Relaxed structures from a DFT study of the perfect screw dislocation in BN (F-43m)

They can include metastable forms and reference structures, such as a clean host or a free molecule. Learned potentials proposed many of the starting structures, and made any amorphous part.

A clean dipole's atoms and cell (144 B and 144 N atoms), relaxed in r2SCAN:
288
Lattice="13.5706 -12.5353 1.2763 13.1723 12.5353 -1.2763 0 0 5.1053" pbc="T T T"
N 7.885 5.994 -0.603
B 9.376 6.501 -0.477
N 9.376 8.05 -0.453
N 10.878 3.887 -0.352
N 16.784 6.029 -0.357
B 18.265 6.555 -0.433
N 15.317 3.931 -0.273
B 12.353 4.421 -0.31
B 16.786 4.47 -0.327
N 12.347 5.984 -0.334
B 13.82 6.521 -0.309
N 13.814 8.084 -0.284
B 10.853 8.579 -0.339
B 15.283 8.622 -0.278
N 10.849 10.135 -0.252
N 13.874 1.824 -0.155
B 15.329 2.367 -0.19
N 15.265 10.188 -0.199
B 12.304 10.679 -0.169
N 12.475 -0.29 0.032
N 16.868 -0.235 0.024
B 9.507 0.194 0.01
B 25.089 0.224 0.011
B 2.74 0.284 0.024
B 13.916 0.255 -0.016
B 16.922 -1.807 0.193
N 8.152 -0.386 0.245
B 7.048 0.387 0.244
N 2.707 1.851 0.168
N 11.048 -2.4 0.253
B 4.158 2.398 0.251
N 4.16 3.953 0.341
B 19.948 -3.9 0.512
N 19.945 -2.337 0.463
B 8.085 -1.86 0.48
N 7.13 1.864 0.507
B 22.021 2.332 0.484
N 22.012 3.894 0.512
B 5.638 4.476 0.458
B 7.131 6.535 0.604
B 6.576 -3.9 0.765
N 6.573 -2.337 0.814
B 21.456 -1.86 0.796
N 20.501 1.864 0.77
B 8.649 2.332 0.793
N 8.64 3.894 0.765
B 19.009 4.476 0.819
N 10.122 5.972 0.846
N 19.013 6.027 0.796
N 5.088 -4.42 0.864
N 17.531 3.953 0.936
B 10.129 4.412 0.866
B 11.602 6.501 0.921
B 16.039 6.544 0.942
N 11.598 8.06 0.949
N 21.524 -0.386 1.032
B 20.42 0.387 1.033
B 17.53 2.398 1.026
N 13.102 3.906 0.999
B 14.571 4.445 0.993
N 14.565 6.008 0.966
N 16.033 8.108 0.965
B 13.067 8.598 1.004
B 3.551 -1.808 1.083
N 11.661 1.798 1.08
N 16.078 1.851 1.109
B 13.119 2.34 1.08
N 13.054 10.162 1.084
B 14.509 10.705 1.121
N 25.847 -0.29 1.245
N 10.291 -0.32 1.343
N 14.671 -0.262 1.301
N 3.497 -0.235 1.253
N 19.068 -0.206 1.296
B 11.717 0.224 1.266
B 22.878 0.194 1.267
B 0.544 0.255 1.293
B 4.922 0.323 1.333
B 16.111 0.284 1.253
B 14.708 -1.83 1.433
N 11.86 -10.737 1.473
B 13.318 -10.196 1.473
B 13.266 -3.937 1.55
N 13.253 -2.373 1.47
N 17.689 -2.327 1.549
B 10.299 -1.879 1.526
N 4.906 1.879 1.525
N 13.301 -8.629 1.554
B 14.77 -8.09 1.56
N 14.764 -6.527 1.587
B 11.801 -6.034 1.632
B 16.238 -5.991 1.611
N 11.797 -4.475 1.604
N 16.232 -4.428 1.588
B 17.708 -3.897 1.63
B 19.159 -1.795 1.58
N 22.799 1.779 1.601
B 10.328 -8.123 1.687
N 10.321 -6.564 1.708
N 8.838 -2.42 1.702
B 6.366 2.41 1.709
N 19.212 -6.508 1.758
B 8.83 -3.951 1.773
N 6.388 3.946 1.783
B 7.33 -6 1.949
N 20.703 -4.445 1.873
B 21.256 4.439 1.877
N 7.885 5.994 1.949
N 7.331 -4.445 1.956
N 19.759 3.946 2.046
B 7.885 4.439 1.953
B 22.201 -3.951 2.056
N 22.209 -2.42 2.128
B 19.737 2.41 2.121
B 9.376 6.501 2.076
B 18.265 6.555 2.12
N 9.376 8.05 2.099
B 4.337 -3.897 2.2
B 5.787 -1.795 2.249
N 9.428 1.779 2.228
N 10.878 3.887 2.201
B 12.353 4.421 2.243
B 16.786 4.47 2.225
N 12.347 5.984 2.219
N 16.784 6.029 2.196
B 13.82 6.521 2.243
B 10.853 8.579 2.214
N 4.318 -2.327 2.28
B 23.671 -1.879 2.304
N 18.277 1.879 2.304
B 10.895 2.317 2.281
N 15.317 3.931 2.28
N 13.814 8.084 2.269
B 15.283 8.622 2.275
N 10.849 10.135 2.301
N 13.874 1.824 2.398
B 15.329 2.367 2.363
N 15.265 10.188 2.354
B 12.304 10.679 2.383
N 1.299 -0.262 2.529
N 23.662 -0.32 2.487
N 5.697 -0.206 2.533
B 13.916 0.255 2.537
B 18.293 0.323 2.496
N 12.475 -0.29 2.584
N 16.868 -0.235 2.576
B 9.507 0.194 2.563
B 25.089 0.224 2.563
B 2.74 0.284 2.576
N 14.073 -10.712 2.708
B 15.528 -10.168 2.743
B 12.503 -1.857 2.723
B 16.922 -1.807 2.746
N 2.707 1.851 2.721
B 11.095 -10.219 2.825
N 15.516 -8.604 2.826
N 14.013 -4.451 2.837
B 15.482 -3.914 2.831
N 11.048 -2.4 2.805
N 15.464 -2.347 2.752
N 8.152 -0.386 2.798
B 7.048 0.387 2.797
B 4.158 2.398 2.804
N 11.077 -8.648 2.905
B 12.552 -8.114 2.863
B 16.985 -8.065 2.881
N 12.546 -6.551 2.887
N 16.983 -6.507 2.91
B 14.019 -6.014 2.863
B 11.052 -3.956 2.892
N 4.16 3.953 2.893
B 9.575 -6.034 3.03
B 18.464 -5.981 2.986
N 9.576 -4.486 3.007
N 18.46 -4.42 2.965
N 19.945 -2.337 3.016
B 8.085 -1.86 3.033
B 22.021 2.332 3.037
B 5.638 4.476 3.011
B 19.948 -3.9 3.065
N 7.13 1.864 3.06
N 22.012 3.894 3.065
N 8.084 -6.541 3.157
B 7.131 6.535 3.157
B 6.576 -3.9 3.318
B 21.456 -1.86 3.349
N 20.501 1.864 3.323
B 8.649 2.332 3.346
N 8.64 3.894 3.317
N 19.013 6.027 3.348
N 5.088 -4.42 3.417
N 6.573 -2.337 3.366
B 10.129 4.412 3.419
B 19.009 4.476 3.371
N 10.122 5.972 3.398
N 17.531 3.953 3.489
B 14.571 4.445 3.546
N 14.565 6.008 3.519
B 11.602 6.501 3.474
B 16.039 6.544 3.495
N 11.598 8.06 3.502
N 16.033 8.108 3.518
B 3.551 -1.808 3.636
N 21.524 -0.386 3.584
B 20.42 0.387 3.585
N 11.661 1.798 3.633
B 13.119 2.34 3.633
B 17.53 2.398 3.578
N 13.102 3.906 3.552
B 13.067 8.598 3.556
N 13.054 10.162 3.636
N 16.078 1.851 3.662
B 14.509 10.705 3.673
N 25.847 -0.29 3.798
N 3.497 -0.235 3.806
N 19.068 -0.206 3.849
B 11.717 0.224 3.819
B 22.878 0.194 3.819
B 0.544 0.255 3.846
B 16.111 0.284 3.806
N 10.291 -0.32 3.896
N 14.671 -0.262 3.853
B 4.922 0.323 3.886
N 11.86 -10.737 4.026
B 13.318 -10.196 4.026
N 13.253 -2.373 4.022
B 14.708 -1.83 3.985
N 13.301 -8.629 4.107
B 14.77 -8.09 4.112
N 14.764 -6.527 4.139
N 16.232 -4.428 4.141
B 13.266 -3.937 4.102
N 17.689 -2.327 4.102
B 10.299 -1.879 4.079
B 19.159 -1.795 4.133
N 4.906 1.879 4.078
B 10.328 -8.123 4.24
B 11.801 -6.034 4.185
B 16.238 -5.991 4.164
N 11.797 -4.475 4.157
B 17.708 -3.897 4.182
N 22.799 1.779 4.154
N 10.321 -6.564 4.26
N 19.212 -6.508 4.31
B 8.83 -3.951 4.326
N 8.838 -2.42 4.254
B 6.366 2.41 4.261
N 6.388 3.946 4.336
N 20.703 -4.445 4.426
B 21.256 4.439 4.429
B 7.33 -6 4.502
N 7.331 -4.445 4.509
B 7.885 4.439 4.506
B 22.201 -3.951 4.609
N 19.759 3.946 4.599
N 22.209 -2.42 4.681
B 19.737 2.41 4.674
B 4.337 -3.897 4.753
N 4.318 -2.327 4.833
B 5.787 -1.795 4.802
N 9.428 1.779 4.781
B 10.896 2.317 4.834
B 23.671 -1.879 4.856
N 18.277 1.879 4.857
N 23.662 -0.32 5.039
B 18.293 0.323 5.049
N 1.299 -0.262 5.082
N 5.697 -0.206 5.086
N 14.073 -10.712 5.26
B 15.528 -10.168 5.296
N 15.464 -2.347 5.305
B 12.503 -1.857 5.275
B 11.095 -10.219 5.378
N 15.516 -8.604 5.379
B 12.552 -8.114 5.415
B 16.985 -8.065 5.433
N 12.546 -6.551 5.44
B 14.019 -6.014 5.415
N 14.013 -4.451 5.39
B 11.052 -3.956 5.444
B 15.482 -3.914 5.384
N 11.077 -8.648 5.458
N 16.983 -6.507 5.463
B 18.464 -5.981 5.538
N 18.46 -4.42 5.518
B 9.575 -6.034 5.583
N 9.576 -4.486 5.559
N 8.084 -6.541 5.709

A clean dipole's atoms and cell (144 B and 144 N atoms), relaxed in r2SCAN:
288
Lattice="13.5706 -12.5353 1.2757 13.1723 12.5353 -1.2763 0 0 5.1053" pbc="T T T"
B 19.211 6.532 -0.616
N 17.721 6.024 -0.493
N 16.239 3.95 -0.352
B 8.837 4.409 -0.423
N 8.83 5.969 -0.443
B 10.309 6.498 -0.367
B 16.217 8.635 -0.365
N 11.81 3.903 -0.29
B 13.279 4.442 -0.295
N 13.273 6.005 -0.322
B 14.747 6.542 -0.346
N 10.306 8.057 -0.34
N 14.741 8.105 -0.323
B 11.775 8.595 -0.285
N 14.786 1.848 -0.18
B 11.827 2.337 -0.209
N 11.762 10.159 -0.205
B 13.217 10.702 -0.168
B 10.425 0.222 -0.022
B 3.63 0.32 0.045
B 25.995 0.252 0.004
N 13.179 12.27 -0.036
N 8.999 -0.322 0.054
B 9.007 -1.882 0.237
N 3.614 1.876 0.237
N 16.397 -2.33 0.26
B 17.867 -1.798 0.292
N 21.507 1.776 0.312
B 22.975 2.314 0.26
N 7.546 -2.422 0.413
B 5.074 2.407 0.42
B 7.538 -3.954 0.485
N 5.096 3.943 0.495
N 19.411 -4.448 0.584
B 19.964 4.437 0.588
N 19.964 5.991 0.592
N 6.039 -4.448 0.668
B 6.593 4.436 0.664
N 6.593 5.991 0.661
B 20.909 -3.954 0.767
N 20.917 -2.422 0.839
B 18.445 2.407 0.832
N 18.467 3.943 0.758
B 8.084 6.498 0.787
B 16.973 6.552 0.832
N 8.136 1.776 0.94
N 9.586 3.884 0.912
B 15.494 4.467 0.937
N 11.055 5.981 0.93
N 15.492 6.026 0.907
N 16.969 8.112 0.852
B 9.561 8.576 0.926
N 3.026 -2.33 0.992
B 22.379 -1.882 1.015
B 4.495 -1.798 0.961
N 16.985 1.876 1.016
B 9.603 2.314 0.992
N 14.025 3.928 0.991
B 11.061 4.418 0.954
B 12.528 6.518 0.955
N 12.522 8.081 0.98
B 13.991 8.619 0.986
N 12.582 1.821 1.109
B 14.037 2.364 1.074
N 13.973 10.185 1.065
N 22.37 -0.322 1.197
N 4.405 -0.209 1.245
B 12.624 0.252 1.248
B 17.001 0.32 1.208
N 11.183 -0.293 1.296
N 15.576 -0.238 1.287
B 8.214 0.191 1.274
B 23.797 0.222 1.274
B 1.448 0.281 1.288
N 12.781 -10.714 1.419
B 11.211 -1.86 1.434
B 14.236 -10.171 1.454
N 14.224 -8.607 1.537
N 12.721 -4.454 1.548
B 14.19 -3.916 1.542
N 9.756 -2.403 1.517
N 14.172 -2.35 1.463
B 15.63 -1.81 1.457
N 6.86 -0.389 1.509
B 5.757 0.384 1.508
N 23.74 1.795 1.461
B 2.866 2.395 1.516
N 9.785 -8.651 1.616
B 11.26 -8.117 1.574
B 15.693 -8.068 1.592
N 11.254 -6.554 1.598
N 15.691 -6.51 1.621
B 12.727 -6.017 1.574
B 9.76 -3.959 1.603
B 8.283 -6.037 1.741
B 17.172 -5.984 1.697
N 8.284 -4.488 1.718
N 17.168 -4.423 1.676
N 18.652 -2.34 1.727
B 6.793 -1.862 1.744
B 20.729 2.329 1.748
B 18.656 -3.903 1.776
N 5.838 1.862 1.771
N 20.72 3.891 1.776
B 19.211 6.532 1.937
B 5.284 -3.903 2.029
N 19.209 1.861 2.034
N 7.348 3.891 2.029
N 21.655 -4.488 2.086
N 5.281 -2.34 2.078
B 20.164 -1.862 2.06
B 7.357 2.329 2.057
B 8.837 4.409 2.13
B 17.717 4.473 2.083
N 8.83 5.969 2.11
N 17.721 6.024 2.06
N 16.239 3.95 2.2
N 13.273 6.005 2.231
B 10.309 6.498 2.185
B 14.747 6.542 2.206
N 10.306 8.057 2.213
N 14.741 8.105 2.229
B 16.217 8.635 2.188
N 23.128 -2.403 2.288
B 2.259 -1.81 2.348
N 20.232 -0.389 2.295
B 19.128 0.384 2.297
N 10.369 1.795 2.344
B 11.827 2.337 2.344
B 16.238 2.395 2.29
N 11.81 3.903 2.263
B 13.279 4.442 2.258
B 11.775 8.595 2.268
N 11.762 10.159 2.348
B 24.582 -1.859 2.371
N 14.786 1.848 2.373
B 13.217 10.702 2.385
N 24.555 -0.293 2.509
N 2.205 -0.238 2.518
B 10.425 0.222 2.53
B 21.586 0.191 2.53
B 14.819 0.281 2.517
N 13.179 12.27 2.517
N 8.999 -0.322 2.607
N 13.379 -0.265 2.564
N 17.776 -0.209 2.56
B 3.63 0.32 2.597
B 25.995 0.252 2.557
N 14.985 -10.687 2.708
B 12.026 -10.199 2.737
N 11.961 -2.376 2.733
B 13.416 -1.833 2.696
N 12.009 -8.632 2.818
B 13.478 -8.093 2.824
B 11.974 -3.94 2.813
N 16.397 -2.33 2.813
B 9.007 -1.882 2.79
B 17.867 -1.798 2.844
N 3.614 1.876 2.79
B 22.975 2.314 2.812
N 16.438 -8.585 2.88
N 13.472 -6.53 2.851
B 10.509 -6.037 2.896
B 14.946 -5.994 2.875
N 10.505 -4.478 2.868
N 14.94 -4.43 2.852
B 16.416 -3.9 2.893
N 21.507 1.776 2.865
B 9.036 -8.126 2.951
B 17.916 -8.062 2.998
N 9.029 -6.566 2.971
N 17.92 -6.511 3.021
B 7.538 -3.954 3.037
N 7.546 -2.422 2.965
B 5.074 2.407 2.973
N 5.096 3.943 3.047
B 19.41 -6.003 3.144
N 19.411 -4.448 3.137
B 19.964 4.437 3.141
N 19.964 5.991 3.144
N 6.039 -4.448 3.221
B 6.593 4.436 3.217
N 6.593 5.991 3.213
B 20.909 -3.954 3.32
N 18.467 3.943 3.311
B 8.084 6.498 3.34
N 20.917 -2.422 3.392
B 18.445 2.407 3.385
B 16.973 6.552 3.384
N 16.969 8.112 3.405
N 3.026 -2.33 3.544
B 4.495 -1.798 3.513
N 8.136 1.776 3.493
B 9.603 2.314 3.545
N 9.586 3.884 3.465
N 14.025 3.928 3.544
B 11.061 4.418 3.507
B 15.494 4.467 3.489
N 11.055 5.981 3.483
N 15.492 6.026 3.46
B 12.528 6.518 3.507
N 12.522 8.081 3.533
B 9.561 8.576 3.478
B 13.991 8.619 3.539
B 22.379 -1.882 3.567
N 16.985 1.876 3.568
B 14.037 2.364 3.627
N 13.973 10.185 3.618
N 12.582 1.821 3.662
N 11.183 -0.293 3.848
N 22.37 -0.322 3.75
N 4.405 -0.209 3.797
N 15.576 -0.238 3.84
B 8.214 0.191 3.827
B 23.797 0.222 3.827
B 1.448 0.281 3.841
B 12.624 0.252 3.801
B 17.001 0.32 3.76
N 12.781 -10.714 3.972
B 14.236 -10.171 4.007
N 14.172 -2.35 4.016
B 11.211 -1.86 3.987
B 15.63 -1.81 4.01
N 23.74 1.795 4.013
N 14.224 -8.607 4.09
B 11.26 -8.117 4.127
B 15.693 -8.068 4.144
B 12.727 -6.017 4.126
N 12.721 -4.454 4.101
B 14.19 -3.916 4.095
N 9.756 -2.403 4.069
N 6.86 -0.389 4.062
B 5.757 0.384 4.061
B 2.866 2.395 4.068
N 9.786 -8.651 4.169
N 11.254 -6.554 4.151
N 15.691 -6.51 4.174
B 17.172 -5.984 4.249
N 17.168 -4.423 4.229
B 9.76 -3.959 4.156
B 8.283 -6.037 4.294
N 8.284 -4.488 4.271
B 18.656 -3.903 4.328
N 18.653 -2.34 4.28
B 6.793 -1.862 4.297
N 5.838 1.862 4.324
B 20.729 2.329 4.301
N 20.72 3.891 4.329
N 21.655 -4.488 4.639
B 5.284 -3.903 4.582
N 5.281 -2.34 4.631
B 20.164 -1.862 4.613
N 19.209 1.861 4.587
B 7.357 2.329 4.61
N 7.348 3.891 4.581
B 17.717 4.473 4.635
N 23.128 -2.403 4.841
N 20.232 -0.389 4.848
B 19.128 0.384 4.849
B 16.238 2.395 4.842
B 24.582 -1.86 4.923
B 2.259 -1.81 4.9
N 10.369 1.795 4.897
N 13.379 -0.265 5.117
N 24.555 -0.293 5.062
N 2.205 -0.238 5.07
N 17.776 -0.209 5.113
B 21.586 0.191 5.083
B 14.819 0.281 5.07
B 13.416 -1.833 5.249
N 14.985 -10.687 5.261
B 12.026 -10.199 5.29
N 11.961 -2.376 5.286
N 12.009 -8.632 5.371
N 16.438 -8.585 5.433
B 13.478 -8.093 5.376
N 13.472 -6.53 5.403
B 10.509 -6.037 5.449
B 14.946 -5.994 5.428
N 10.505 -4.478 5.421
N 14.94 -4.43 5.405
B 11.974 -3.94 5.366
B 16.416 -3.9 5.446
B 9.036 -8.126 5.504
N 9.029 -6.566 5.524
B 17.916 -8.062 5.551
N 17.92 -6.511 5.574
B 19.41 -6.003 5.697

A clean dipole's atoms and cell (144 B and 144 N atoms), relaxed in r2SCAN:
288
Lattice="13.5989 -12.5391 1.4622 13.1706 12.5391 -1.2278 0 0 5.1053" pbc="T T T"
N 7.908 5.969 -0.487
B 9.396 6.49 -0.354
N 10.892 3.884 -0.258
N 16.8 6.031 -0.262
B 18.281 6.555 -0.327
N 9.4 8.038 -0.305
N 15.33 3.938 -0.193
B 12.365 4.424 -0.217
B 16.802 4.474 -0.246
N 12.361 5.986 -0.23
B 13.832 6.527 -0.209
N 13.824 8.09 -0.178
B 10.864 8.579 -0.209
B 15.291 8.628 -0.175
N 10.855 10.14 -0.116
N 15.268 10.195 -0.099
B 12.301 10.685 -0.057
B 9.509 0.195 0.092
B 2.739 0.288 0.06
N 2.704 1.856 0.19
N 8.155 -0.385 0.327
B 25.102 0.229 0.288
B 7.052 0.389 0.302
B 4.157 2.402 0.28
N 4.159 3.958 0.362
B 5.642 4.479 0.501
B 8.088 -1.858 0.56
N 7.135 1.864 0.563
B 22.053 2.324 0.642
N 22.031 3.894 0.671
B 7.159 6.511 0.727
B 6.588 -3.902 0.836
N 20.529 1.85 0.849
N 5.101 -4.422 0.924
B 20.022 -3.937 0.901
N 6.578 -2.336 0.88
B 8.658 2.328 0.871
N 8.655 3.882 0.854
B 19.033 4.472 0.914
N 19.031 6.025 0.904
N 17.549 3.953 1.012
B 10.144 4.406 0.964
N 10.141 5.963 0.96
B 11.615 6.502 1.031
B 16.052 6.549 1.039
N 20.098 -2.458 1.087
B 3.556 -1.806 1.134
B 20.45 0.366 1.084
B 17.544 2.405 1.074
N 13.114 3.91 1.087
B 14.582 4.452 1.079
N 14.579 6.013 1.062
N 11.611 8.062 1.07
N 16.043 8.112 1.067
B 13.074 8.605 1.114
B 21.493 -1.898 1.246
N 19.038 -0.188 1.183
N 11.668 1.8 1.161
N 16.084 1.863 1.162
B 13.125 2.346 1.158
N 13.056 10.17 1.192
B 14.509 10.712 1.22
B 19.008 -1.705 1.312
N 3.497 -0.231 1.294
B 11.716 0.228 1.344
B 0.538 0.259 1.327
B 16.095 0.304 1.284
N 21.521 -0.392 1.399
N 10.293 -0.319 1.424
N 14.66 -0.25 1.355
B 4.924 0.326 1.376
N 17.649 -2.298 1.547
B 14.691 -1.819 1.497
N 25.863 -0.283 1.526
N 13.248 -2.368 1.554
B 10.299 -1.878 1.612
B 22.886 0.193 1.57
N 4.906 1.882 1.562
N 11.877 -10.734 1.659
B 13.34 -10.195 1.659
N 13.322 -8.627 1.72
B 14.794 -8.089 1.733
N 14.785 -6.523 1.744
N 11.808 -4.474 1.716
N 16.25 -4.418 1.73
B 13.273 -3.934 1.661
B 10.349 -8.125 1.817
N 10.338 -6.563 1.825
B 11.817 -6.034 1.759
B 16.262 -5.987 1.778
B 17.729 -3.887 1.769
N 8.841 -2.419 1.786
N 22.81 1.785 1.81
B 6.368 2.413 1.758
N 6.394 3.944 1.837
B 8.839 -3.951 1.863
N 19.249 -6.513 1.991
B 7.349 -6.004 2.028
N 7.342 -4.446 2.035
B 7.9 4.427 2.043
B 21.281 4.436 2.014
N 19.783 3.938 2.146
N 7.908 5.969 2.066
N 20.771 -4.5 2.243
B 19.769 2.4 2.193
B 9.396 6.49 2.199
B 18.281 6.555 2.225
N 9.4 8.038 2.248
B 4.348 -3.897 2.257
N 4.325 -2.325 2.334
B 5.795 -1.795 2.307
N 9.438 1.774 2.309
N 18.293 1.881 2.335
N 10.892 3.884 2.294
B 12.365 4.424 2.336
B 16.802 4.474 2.306
N 12.361 5.986 2.323
N 16.8 6.031 2.29
B 13.832 6.527 2.343
B 10.864 8.579 2.344
B 22.253 -3.971 2.409
B 10.904 2.317 2.366
B 15.334 2.379 2.427
N 15.33 3.938 2.359
N 13.824 8.09 2.374
B 15.291 8.628 2.377
N 10.855 10.14 2.437
N 22.261 -2.432 2.524
B 18.276 0.343 2.461
N 13.879 1.832 2.469
N 15.268 10.195 2.453
B 12.301 10.685 2.496
B 23.697 -1.885 2.639
N 1.295 -0.257 2.568
N 5.701 -0.204 2.579
N 16.847 -0.213 2.585
B 9.509 0.195 2.644
B 2.739 0.288 2.612
B 13.908 0.265 2.6
N 12.473 -0.285 2.659
N 2.704 1.856 2.743
N 15.446 -2.334 2.813
B 12.497 -1.852 2.806
B 16.874 -1.777 2.752
N 23.669 -0.313 2.792
B 25.102 0.229 2.84
B 4.157 2.402 2.833
N 14.095 -10.709 2.905
B 15.553 -10.167 2.943
B 15.49 -3.907 2.949
N 11.049 -2.399 2.895
N 8.155 -0.385 2.879
B 7.051 0.389 2.854
N 4.159 3.958 2.914
B 11.116 -10.219 2.992
N 15.54 -8.601 3.011
B 12.574 -8.114 3.017
N 12.564 -6.549 3.025
B 14.038 -6.013 3.007
N 14.025 -4.447 2.96
B 11.06 -3.955 2.995
N 11.097 -8.647 3.05
B 17.012 -8.062 3.076
N 17.01 -6.502 3.094
B 9.591 -6.036 3.136
N 9.586 -4.485 3.105
B 8.088 -1.858 3.113
N 7.135 1.864 3.116
B 5.642 4.479 3.054
N 8.101 -6.544 3.247
B 18.498 -5.976 3.195
N 18.498 -4.413 3.165
B 22.053 2.324 3.194
N 22.031 3.894 3.223
B 7.159 6.511 3.28
B 6.588 -3.902 3.388
N 6.578 -2.336 3.433
N 20.529 1.85 3.401
B 8.658 2.328 3.423
N 8.655 3.882 3.407
N 5.101 -4.422 3.477
B 20.022 -3.937 3.453
B 10.144 4.406 3.517
B 19.033 4.472 3.467
N 10.141 5.963 3.513
N 19.031 6.025 3.456
N 20.098 -2.458 3.639
B 20.45 0.366 3.637
B 17.544 2.405 3.626
N 13.114 3.91 3.639
N 17.549 3.953 3.564
B 14.582 4.452 3.631
N 14.579 6.013 3.615
B 11.615 6.502 3.584
B 16.052 6.549 3.591
N 11.611 8.062 3.622
N 16.043 8.112 3.619
B 3.556 -1.806 3.686
N 19.038 -0.188 3.736
N 11.668 1.8 3.714
N 16.084 1.863 3.715
B 13.125 2.346 3.71
B 13.074 8.605 3.666
N 13.056 10.17 3.745
B 21.493 -1.898 3.799
N 3.497 -0.231 3.847
B 16.095 0.304 3.837
B 14.509 10.712 3.773
B 19.008 -1.705 3.865
N 14.66 -0.25 3.907
B 11.716 0.228 3.897
B 0.538 0.259 3.88
B 4.924 0.326 3.929
B 14.691 -1.819 4.05
N 21.521 -0.392 3.952
N 10.293 -0.319 3.977
N 13.248 -2.368 4.107
N 17.649 -2.298 4.1
N 25.863 -0.283 4.078
B 22.886 0.193 4.122
N 4.906 1.882 4.114
N 11.877 -10.734 4.211
B 13.34 -10.195 4.212
B 13.273 -3.934 4.213
B 10.299 -1.878 4.165
N 13.322 -8.627 4.273
B 14.794 -8.089 4.286
N 14.785 -6.523 4.297
B 11.817 -6.034 4.312
B 16.262 -5.987 4.331
N 11.808 -4.474 4.269
N 16.25 -4.418 4.283
B 17.729 -3.887 4.322
N 8.841 -2.419 4.339
B 6.368 2.412 4.311
B 10.349 -8.125 4.369
N 10.338 -6.563 4.378
B 8.839 -3.951 4.416
N 22.81 1.785 4.363
N 6.394 3.944 4.39
N 19.249 -6.513 4.543
B 7.349 -6.004 4.581
N 7.342 -4.446 4.587
B 7.9 4.427 4.595
B 21.281 4.436 4.567
B 19.769 2.4 4.746
N 19.783 3.938 4.699
N 20.771 -4.5 4.795
B 4.348 -3.897 4.81
N 4.325 -2.325 4.887
B 5.794 -1.795 4.859
N 9.438 1.774 4.862
N 18.293 1.881 4.888
B 10.904 2.317 4.918
B 22.253 -3.971 4.962
B 18.276 0.343 5.014
N 13.879 1.832 5.021
B 15.334 2.379 4.979
N 22.261 -2.432 5.076
N 1.295 -0.257 5.12
N 5.701 -0.204 5.132
N 16.847 -0.213 5.137
B 23.697 -1.884 5.192
N 12.473 -0.285 5.212
B 13.908 0.265 5.153
B 16.874 -1.777 5.305
N 23.669 -0.313 5.345
N 11.049 -2.399 5.447
N 15.446 -2.334 5.365
B 12.497 -1.852 5.359
N 14.095 -10.709 5.457
B 11.116 -10.219 5.545
B 15.553 -10.167 5.495
N 14.025 -4.447 5.513
B 11.06 -3.955 5.548
B 15.49 -3.907 5.502
N 11.097 -8.647 5.603
N 15.54 -8.601 5.563
B 12.574 -8.114 5.569
B 17.012 -8.062 5.629
N 12.563 -6.549 5.578
N 17.01 -6.502 5.647
B 14.038 -6.013 5.56
B 9.591 -6.036 5.689
B 18.498 -5.976 5.747
N 9.586 -4.485 5.658
N 18.498 -4.413 5.718
N 8.101 -6.544 5.8
